Relaxed structures: Fm-3m LaSb(100) on Fm-3m LaTe(100)

1 cell of LaSb(100) on 1 of LaTe(100), with [01-1] along [011]; the film is strained by −1.1% and −1.1% in the plane and +0.5% along its normal. The learned potential PET-MAD placed the film on the substrate, for up to three pairs of terminations. DFT then relaxed up to 6 Å on each side of the interface, with the rest of the substrate held and the rest of the film rigid, and the same atoms of each slab alone.

The interface (8 La, 4 Sb and 4 Te atoms), relaxed in r2SCAN+rVV10:
16
Lattice="4.5725 0 0 0 4.5725 0 0 0 36" pbc="T T F"
Te 0.015 4.565 6.543
La 2.302 2.28 6.955
La 0.008 4.566 9.875
Te 2.295 2.281 10.03
Te 0.035 0.015 13.176
La 2.321 2.301 13.152
La 0.067 0.04 16.43
Te 2.353 2.325 16.416
Sb 0.071 0.045 19.621
La 2.358 2.332 19.709
La 0.078 0.045 22.927
Sb 2.364 2.332 22.927
Sb 0.078 0.043 26.178
La 2.369 2.329 26.203
La 0.082 0.05 29.343
Sb 2.364 2.333 29.508

The strained slab of Fm-3m LaSb(100) alone (4 La and 4 Sb atoms), relaxed in r2SCAN+rVV10:
8
Lattice="4.5725 0 0 0 4.5725 0 0 0 23.04" pbc="T T F"
Sb 0.089 0.058 6.576
La 2.375 2.343 6.691
La 0.091 0.051 9.857
Sb 2.376 2.338 9.893
Sb 0.091 0.043 13.137
La 2.383 2.329 13.163
La 0.095 0.05 16.302
Sb 2.377 2.333 16.468
